Relaxed structures: Rb2PoCl6

In Rb2PoCl6, one Po atom in 4 was replaced by V or Te. All runs used one cell of 36 atoms, in which the atoms and the lattice relaxed.

Rb2PoCl6 (I4/m), relaxed in r2SCAN (VASP):
{"group": "I4/m", "cell": {"a": 7.277, "c": 10.675}, "sites": [["Cl", "4e", 0, 0, 0.2446], ["Cl", "8h", 0.2097, 0.7098, 0], ["Po", "2a", 0, 0, 0], ["Rb", "4d", 0, 0.5, 0.25]]}

V substituting for Po in Rb2PoCl6 (I4/m), 1 in 4, spin-polarized, relaxed in r2SCAN (VASP):
{"group": "I4/m", "cell": {"a": 10.19, "c": 21.074}, "sites": [["Cl", "4e", 0, 0, 0.1108], ["Cl", "4e", 0, 0, 0.3766], ["Cl", "8g", 0, 0.5, 0.1259], ["Cl", "8h", 0.0021, 0.773, 0], ["Cl", "8h", 0.0045, 0.7443, 0.5], ["Cl", "16i", 0.0477, 0.2492, 0.2493], ["Po", "2b", 0, 0, 0.5], ["Po", "4d", 0, 0.5, 0.25], ["Rb", "16i", 0.244, 0.7526, 0.1201], ["V", "2a", 0, 0, 0]]}

V substituting for Po in Rb2PoCl6 (I4/m), 1 in 4, spin-polarized, relaxed in PBEsol (VASP):
{"group": "I4/m", "cell": {"a": 10.102, "c": 20.913}, "sites": [["Cl", "4e", 0, 0, 0.1107], ["Cl", "4e", 0, 0, 0.3761], ["Cl", "8g", 0, 0.5, 0.1253], ["Cl", "8h", 0.0024, 0.7727, 0], ["Cl", "8h", 0.006, 0.7429, 0.5], ["Cl", "16i", 0.0503, 0.2481, 0.2492], ["Po", "2b", 0, 0, 0.5], ["Po", "4d", 0, 0.5, 0.25], ["Rb", "16i", 0.2433, 0.7525, 0.12], ["V", "2a", 0, 0, 0]]}

Te substituting for Po in Rb2PoCl6 (I4/m), 1 in 4, relaxed in r2SCAN (VASP):
{"group": "I4/m", "cell": {"a": 10.317, "c": 21.07}, "sites": [["Cl", "4e", 0, 0, 0.1211], ["Cl", "4e", 0, 0, 0.3763], ["Cl", "8g", 0, 0.5, 0.1262], ["Cl", "8h", 0.0211, 0.7539, 0], ["Cl", "8h", 0.0219, 0.7486, 0.5], ["Cl", "16i", 0.0374, 0.2504, 0.2498], ["Po", "2b", 0, 0, 0.5], ["Po", "4d", 0, 0.5, 0.25], ["Rb", "16i", 0.2488, 0.7508, 0.123], ["Te", "2a", 0, 0, 0]]}
